Relaxed structures from a DFT study of these cases:
- Sn on Ga's site near the interface of amorphous HfO2 on amorphous InGa3Zn2O8
- Sn on Ga's site with added H near the interface of amorphous HfO2 on amorphous InGa3Zn2O8

They can include metastable forms and reference structures, such as a clean host or a free molecule. Learned potentials proposed many of the starting structures, and made any amorphous part.

A periodic cell (Ga29HHf40In10O160SnZn20, charge +2), relaxed in HSE06:
261
Lattice="11 0 0 0 11 0 0 0 25.96" pbc="T T T"
O 6.328 8.403 0.011
Ga 0.908 4.918 0.128
O 0.68 1.453 0.499
Ga 1.842 9.408 0.57
O 4.408 10.947 0.645
O 4.562 5.757 0.76
O 10.335 5.887 0.919
O 0.489 8.169 0.874
O 3.457 8.465 0.904
Zn 4.886 1.849 0.951
In 9.782 2.428 1.084
O 7.808 9.932 1.316
O 1.877 5.604 1.597
O 7.254 5.838 1.727
Zn 7.384 0.816 1.754
Zn 7.161 7.952 1.781
In 9.85 9.776 1.894
Zn 5.748 4.572 2.034
O 1.082 10.402 1.968
O 3.254 1.969 2.106
O 6.27 2.621 2.146
Ga 4.576 9.766 2.093
Ga 1.477 1.315 2.218
Zn 2.72 3.852 2.28
Ga 0.53 6.808 2.263
In 3.506 6.798 2.438
O 9.095 7.743 2.413
O 9.416 0.861 2.505
O 8.982 3.709 2.507
O 0.892 3.132 2.63
Ga 8.982 5.591 2.561
O 5.309 8.079 2.817
O 5.863 0.033 2.989
O 1.748 7.86 3.171
O 4.145 4.77 3.301
O 3.404 10.177 3.46
Zn 7.605 2.941 3.585
O 10.694 5.768 3.552
Zn 4.151 1.028 3.662
Ga 1.565 9.672 3.72
O 10.314 9.614 4.045
O 1.194 0.711 4.102
Ga 0.39 4.147 4.102
O 8.291 5.988 4.339
Ga 6.793 10.591 4.491
In 10.109 0.774 4.553
In 9.112 7.898 4.572
O 3.659 6.887 4.715
Ga 5.539 7.805 4.67
O 7.155 8.828 4.711
O 8.066 0.875 5.01
O 10.371 2.947 5.089
O 6.721 3.546 5.124
Ga 3.642 5.017 5.097
O 3.7 1.989 5.212
O 1.818 4.685 5.229
Ga 7.355 5.163 5.64
O 1.669 9.305 5.576
O 5.95 6.335 5.681
Ga 2.826 7.98 5.936
O 5.844 0.198 5.957
In 1.98 1.149 5.987
Zn 5.167 2.8 6.114
O 4.605 8.646 6.276
O 9.822 7.746 6.542
O 10.812 0.244 6.62
Zn 0.045 9.235 6.665
Ga 7.426 1.008 6.794
O 4.164 4.424 6.799
Ga 10.508 3.244 6.892
Ga 4.736 10.306 7.09
Zn 1.637 5.214 7.175
O 1.202 2.568 7.291
O 8.118 5.159 7.344
O 2.139 7.152 7.415
Zn 5.623 7.183 7.351
O 3.021 10.937 7.398
O 10.754 4.96 7.461
O 9.132 2.24 7.633
O 6.351 2.265 7.588
Ga 9.529 6.358 7.729
O 8.244 10.666 7.823
Ga 9.853 0.531 8.219
O 7.155 7.637 8.374
O 5.697 10.398 8.63
In 7.726 3.537 8.689
Ga 4.316 4.46 8.713
O 0.403 9.619 8.682
O 4.539 6.487 8.799
Zn 1.976 2.18 8.94
Ga 7.304 9.369 8.936
Ga 2.189 10.131 8.854
O 3.882 2.649 9.241
O 2.484 5.115 9.177
Ga 2.824 7.143 9.169
Zn 5.5 1.355 9.253
O 9.993 6.895 9.487
O 3.434 8.951 9.477
O 6.041 4.513 9.582
O 2.149 0.499 10.048
Ga 10.524 8.647 10.018
O 9.901 0.821 10.053
O 7.206 1.914 10.075
In 6.212 6.597 10.118
O 8.758 9.291 10.21
O 0.94 2.76 10.535
O 8.851 4.085 10.482
O 1.432 7.552 10.487
O 6.248 8.812 10.648
Ga 1.822 4.335 10.735
H 1.041 6.66 10.702
Ga 4.634 9.72 10.783
O 4.952 0.52 11.007
Ga 8.285 0.782 11.014
Zn 0.581 0.376 11.107
Sn 9.543 5.842 11.271
O 7.869 6.793 11.332
In 3.444 1.817 11.366
O 0.494 5.355 11.368
Zn 7.159 3.396 11.527
O 3.326 3.887 11.694
O 0.088 9.473 11.734
O 4.979 6.526 11.82
Ga 7.764 8.675 11.8
In 10.222 2.918 11.944
O 7.901 10.53 12.329
O 4.094 9.16 12.44
O 8.218 1.989 12.527
Ga 4.517 4.965 12.543
Ga 1.074 8.081 12.582
O 10.819 1.061 12.732
O 10.429 7.121 12.787
O 5.943 3.838 12.88
O 2.594 0.923 12.988
O 9.546 4.628 12.997
O 2.133 6.546 13.021
Zn 5.466 7.915 13.148
Zn 9.842 10.429 13.162
O 0.976 3.508 13.255
O 7.388 8.11 13.535
Hf 0.455 5.396 13.654
Zn 3.225 10.198 13.715
Hf 7.208 0.865 14.118
Hf 1.263 1.773 14.243
O 1.751 8.689 14.275
O 4.302 5.238 14.417
Zn 8.341 6.779 14.587
O 5.422 1.927 14.818
Hf 3.087 6.954 14.807
O 8.736 10.705 14.773
Hf 5.755 3.94 14.993
O 4.835 7.941 15.005
O 10.516 2.469 15.215
O 7.439 5.004 15.174
O 6.033 10.534 15.239
O 0.439 0.096 15.271
O 1.67 5.565 15.337
O 10.132 5.744 15.333
O 8.026 2.171 15.391
O 2.479 2.532 15.615
O 3.076 10.622 15.58
Hf 9.174 3.972 15.769
Hf 9.692 0.868 16.091
Hf 4.634 0.676 16.291
Hf 1.316 9.544 16.279
O 7.819 7.554 16.366
Hf 6.154 8.792 16.393
O 2.503 7.682 16.659
O 10.837 8.002 16.701
O 5.581 4.078 17.006
Hf 0.664 6.148 16.995
O 0.065 4.027 17.084
Hf 1.948 3.103 17.387
O 10.215 10.359 17.476
O 6.071 1.252 17.645
O 8.499 4.41 17.571
O 5.405 7.285 17.626
O 4.856 9.873 17.637
Hf 6.854 5.767 17.806
Hf 9.107 8.466 17.805
O 7.491 9.72 17.835
O 3.603 1.915 17.921
O 9.482 1.867 17.881
O 2.248 5.009 18.016
O 2.18 10.036 17.98
Hf 3.598 8.194 18.431
O 1.071 1.673 18.505
Hf 5.399 2.908 18.773
O 8.215 6.885 18.825
Hf 10.069 3.674 18.899
O 10.763 5.799 18.874
O 1.652 7.634 19.106
Hf 10.214 0.461 19.209
Hf 6.557 0.05 19.253
Hf 2.773 0.481 19.362
O 6.103 4.881 19.401
O 10.117 8.467 19.579
O 3.817 6.542 19.694
O 7.014 2.177 19.815
Hf 1.793 5.732 19.931
O 4.747 0.971 19.992
O 3.464 9.516 20.075
O 8.477 10.846 20.093
O 0.813 3.895 20.206
O 8.866 4.542 20.22
O 0.856 10.816 20.239
O 9.978 2.109 20.433
O 4.299 3.47 20.408
Hf 9.477 6.505 20.476
Hf 0.908 8.812 20.601
O 6.243 9.8 20.915
O 2.447 1.647 21.104
Hf 4.76 5.381 21.144
Hf 7.65 3.327 21.342
O 0.412 6.802 21.319
O 8.14 7.718 21.392
Hf 0.645 2.331 21.531
O 2.681 5.602 21.743
Hf 8.158 9.671 21.818
Hf 4.464 9.087 21.863
Hf 4.295 2.046 21.986
O 6.648 4.953 21.974
O 5.342 7.215 22.021
O 10.32 9.485 21.972
O 2.358 8.461 22.094
O 4.309 0.001 22.53
O 6.293 2.185 22.52
O 9.127 5.666 22.467
O 8.774 2.812 22.935
O 4.277 3.994 22.88
Hf 7.259 6.709 22.964
O 0.563 3.493 23.136
Hf 1.716 6.808 23.079
O 0.48 0.976 23.253
O 7.193 8.766 23.471
O 8.715 10.795 23.49
Hf 10.711 10.193 23.768
Hf 9.728 4.373 23.86
O 3.228 1.752 24.032
O 0.457 8.268 24.005
O 4.284 8.947 24.027
Hf 7.174 2.214 24.419
O 3.16 6.359 24.414
O 0.352 5.83 24.467
O 5.836 5.977 24.491
Hf 3.992 10.892 24.56
O 6.142 0.345 24.693
Hf 1.341 2.182 24.709
O 8.515 6.678 24.724
Hf 4.208 4.493 24.758
O 8.094 3.967 25.028
O 1.958 10.42 25.014
Hf 7.548 9.956 25.146
O 5.493 3.03 25.397
Hf 10.25 7.4 25.377
Hf 4.672 7.482 25.37
O 10.736 3.527 25.539
O 2.396 3.841 25.527
O 9.64 9.433 25.461
Zn 7.301 5.526 25.81
O 8.266 1.317 25.92

A periodic cell (Ga30Hf40In10O160Zn20), relaxed in r2SCAN:
260
Lattice="11 0 0 0 11 0 0 0 25.96" pbc="T T T"
O 6.324 8.384 0.015
Ga 0.897 4.913 0.145
O 0.665 1.444 0.486
Ga 1.858 9.39 0.553
O 4.43 10.941 0.638
O 4.579 5.751 0.744
O 0.531 8.125 0.833
Zn 4.896 1.847 0.935
O 10.328 5.872 0.936
O 3.478 8.456 0.895
In 9.742 2.409 1.049
O 7.766 9.936 1.34
O 1.899 5.601 1.595
O 7.259 5.842 1.738
Zn 7.36 0.823 1.775
Zn 7.167 7.948 1.789
In 9.844 9.787 1.88
O 1.082 10.389 1.937
O 3.27 1.97 2.086
O 6.29 2.605 2.137
Zn 5.783 4.55 2.052
Ga 4.608 9.763 2.088
Ga 1.485 1.323 2.198
Zn 2.748 3.856 2.276
Ga 0.553 6.806 2.259
In 3.542 6.793 2.445
O 9.113 7.753 2.377
O 9.412 0.856 2.491
O 8.976 3.689 2.489
O 0.913 3.15 2.605
Ga 9.001 5.563 2.551
O 5.349 8.086 2.812
O 5.873 0.042 3.021
O 1.772 7.856 3.165
O 4.195 4.757 3.282
O 3.417 10.179 3.432
Zn 7.651 2.899 3.607
O 10.716 5.775 3.557
Zn 4.171 1.032 3.655
Ga 1.577 9.671 3.695
O 10.365 9.608 4.031
O 1.233 0.721 4.061
Ga 0.449 4.159 4.104
O 8.31 5.957 4.323
In 10.156 0.789 4.545
In 9.153 7.871 4.55
Ga 6.834 10.616 4.518
O 3.731 6.89 4.704
Ga 5.602 7.813 4.675
O 7.216 8.847 4.686
O 8.114 0.916 4.999
O 10.366 2.969 5.04
O 6.744 3.525 5.108
Ga 3.739 4.997 5.099
O 3.752 1.974 5.213
O 1.896 4.706 5.193
O 1.735 9.323 5.543
Ga 7.4 5.122 5.661
O 6.044 6.356 5.684
Ga 2.906 8.005 5.934
O 5.934 0.215 6.011
In 2.036 1.075 5.992
Zn 5.242 2.715 6.163
O 4.697 8.648 6.276
O 9.868 7.74 6.507
O 10.882 0.254 6.579
Zn 0.092 9.23 6.597
O 4.359 4.413 6.738
Ga 7.564 1.027 6.836
Ga 10.553 3.236 6.85
Zn 1.701 5.218 7.148
Ga 4.824 10.299 7.131
O 1.251 2.577 7.192
O 10.802 4.968 7.353
O 8.172 5.117 7.365
O 2.228 7.175 7.405
Zn 5.717 7.157 7.372
O 3.101 10.881 7.368
O 6.483 2.269 7.625
O 9.241 2.211 7.671
Ga 9.579 6.345 7.694
O 8.372 10.649 7.817
Ga 10.003 0.487 8.278
O 7.281 7.619 8.359
O 0.452 9.595 8.548
Ga 4.425 4.405 8.683
O 5.783 10.364 8.673
In 7.864 3.5 8.812
O 4.66 6.453 8.82
Zn 2.033 2.429 8.87
O 2.56 4.88 8.902
Ga 7.408 9.362 8.945
Ga 2.228 10.16 8.852
O 4.033 2.579 9.099
Ga 2.969 7.141 9.146
Zn 5.633 1.362 9.318
O 10.208 6.836 9.413
O 3.469 8.97 9.479
O 6.149 4.481 9.593
O 2.044 0.595 9.902
Ga 10.581 8.613 9.878
O 10.083 0.834 10.12
O 7.387 1.816 10.126
In 6.395 6.554 10.139
O 8.893 9.287 10.137
O 1.331 2.942 10.59
O 1.905 6.802 10.584
O 8.939 4.096 10.678
Ga 1.906 4.817 10.703
O 6.42 8.851 10.668
Ga 4.76 9.752 10.733
O 4.891 0.574 10.977
Ga 8.479 0.717 11.131
Ga 9.728 5.922 11.074
In 3.329 1.949 11.197
Zn 0.736 0.189 11.264
O 8.128 6.757 11.281
O 0.585 9.201 11.349
O 3.469 4.073 11.486
O 0.244 4.955 11.582
Zn 7.327 3.373 11.668
O 5.179 6.566 11.831
Ga 7.972 8.583 11.802
In 10.539 2.965 11.871
Ga 1.285 7.709 12.244
O 4.213 9.108 12.361
O 8.344 10.348 12.403
Ga 4.609 5.016 12.487
O 2.577 0.758 12.749
O 8.034 1.806 12.656
O 10.546 6.998 12.693
O 10.856 1.085 12.777
O 6.051 3.925 12.928
O 2.203 6.271 13.057
Zn 5.549 7.939 13.172
O 1.231 3.376 13.488
O 7.449 8.095 13.533
Zn 9.904 10.482 13.548
Zn 3.24 10.072 13.583
O 9.72 4.067 13.688
Hf 0.405 5.285 13.741
Hf 1.517 1.589 14.249
O 1.884 8.53 14.173
Hf 7.221 0.906 14.279
O 4.285 5.244 14.369
Zn 8.437 6.957 14.666
Hf 3.076 6.883 14.801
O 5.581 2.035 14.901
Hf 5.723 4.045 14.999
O 4.805 7.941 14.998
O 0.185 10.697 15.008
O 8.557 10.688 15.098
O 5.798 10.589 15.186
O 7.37 5.152 15.299
O 8.324 2.228 15.426
O 1.634 5.508 15.426
O 10.083 5.994 15.364
O 2.869 10.786 15.362
O 2.936 2.399 15.551
Hf 9.12 4.124 15.674
O 0.32 2.058 15.876
Hf 1.351 9.451 16.116
Hf 4.431 0.875 16.209
Hf 9.748 0.87 16.232
O 7.734 7.67 16.395
Hf 6.031 8.905 16.39
O 2.46 7.666 16.655
O 10.781 8.119 16.738
O 5.479 4.138 17.009
O 10.867 4.158 16.981
Hf 0.574 6.234 17.004
Hf 1.743 3.03 17.137
O 5.897 1.297 17.62
O 8.398 4.469 17.59
O 5.317 7.352 17.624
O 4.664 9.912 17.591
O 10.028 10.437 17.625
Hf 6.812 5.822 17.768
Hf 8.999 8.555 17.822
O 3.432 1.97 17.948
O 7.332 9.775 17.909
O 2.032 10.158 17.857
O 9.383 1.908 17.972
O 2.085 4.866 18.034
Hf 3.537 8.222 18.405
O 0.949 1.857 18.617
Hf 5.266 2.982 18.738
O 8.142 6.946 18.829
Hf 9.974 3.742 18.859
O 10.684 5.842 18.86
O 1.569 7.63 19.046
Hf 6.423 0.117 19.26
Hf 10.066 0.529 19.331
Hf 2.63 0.552 19.325
O 5.993 4.955 19.374
O 10.051 8.495 19.592
O 3.744 6.576 19.681
O 6.893 2.221 19.778
Hf 1.732 5.719 19.895
O 4.619 0.982 19.999
O 3.282 9.535 20.056
O 8.756 4.593 20.184
O 0.763 10.856 20.235
O 8.334 10.91 20.164
O 0.629 4.015 20.336
O 4.211 3.501 20.407
O 9.797 2.193 20.532
Hf 9.428 6.534 20.461
Hf 0.875 8.831 20.553
O 6.133 9.801 20.915
O 2.352 1.7 21.13
Hf 4.727 5.403 21.11
Hf 7.651 3.294 21.315
O 0.367 6.845 21.301
O 8.064 7.728 21.38
Hf 0.552 2.413 21.538
O 2.629 5.606 21.724
Hf 4.363 9.089 21.837
Hf 8.062 9.672 21.831
O 10.236 9.523 21.949
Hf 4.224 2.059 21.963
O 6.625 4.936 21.95
O 5.294 7.225 22.02
O 2.295 8.475 22.109
O 9.109 5.67 22.443
O 4.219 0.002 22.508
O 6.25 2.169 22.492
O 4.245 4.007 22.874
Hf 7.23 6.683 22.947
O 8.72 2.841 22.984
Hf 1.664 6.798 23.056
O 0.515 3.524 23.174
O 0.416 0.987 23.266
O 7.198 8.732 23.516
O 8.647 10.817 23.498
Hf 10.639 10.204 23.744
Hf 9.659 4.425 23.911
O 3.198 1.765 24.031
O 0.373 8.269 23.972
O 4.277 8.953 24.009
Hf 7.148 2.196 24.393
O 3.133 6.368 24.396
O 0.335 5.839 24.486
O 5.824 5.965 24.471
Hf 3.965 10.901 24.545
O 6.1 0.337 24.649
Hf 1.305 2.189 24.694
O 8.528 6.555 24.713
Hf 4.18 4.489 24.753
O 1.958 10.403 24.999
O 8.064 3.923 25.112
Hf 7.508 9.973 25.174
Hf 4.66 7.481 25.343
O 5.469 3.019 25.378
Hf 10.222 7.404 25.384
O 10.712 3.532 25.545
O 2.377 3.842 25.529
O 9.601 9.431 25.481
Zn 7.237 5.503 25.827
O 8.225 1.253 25.898
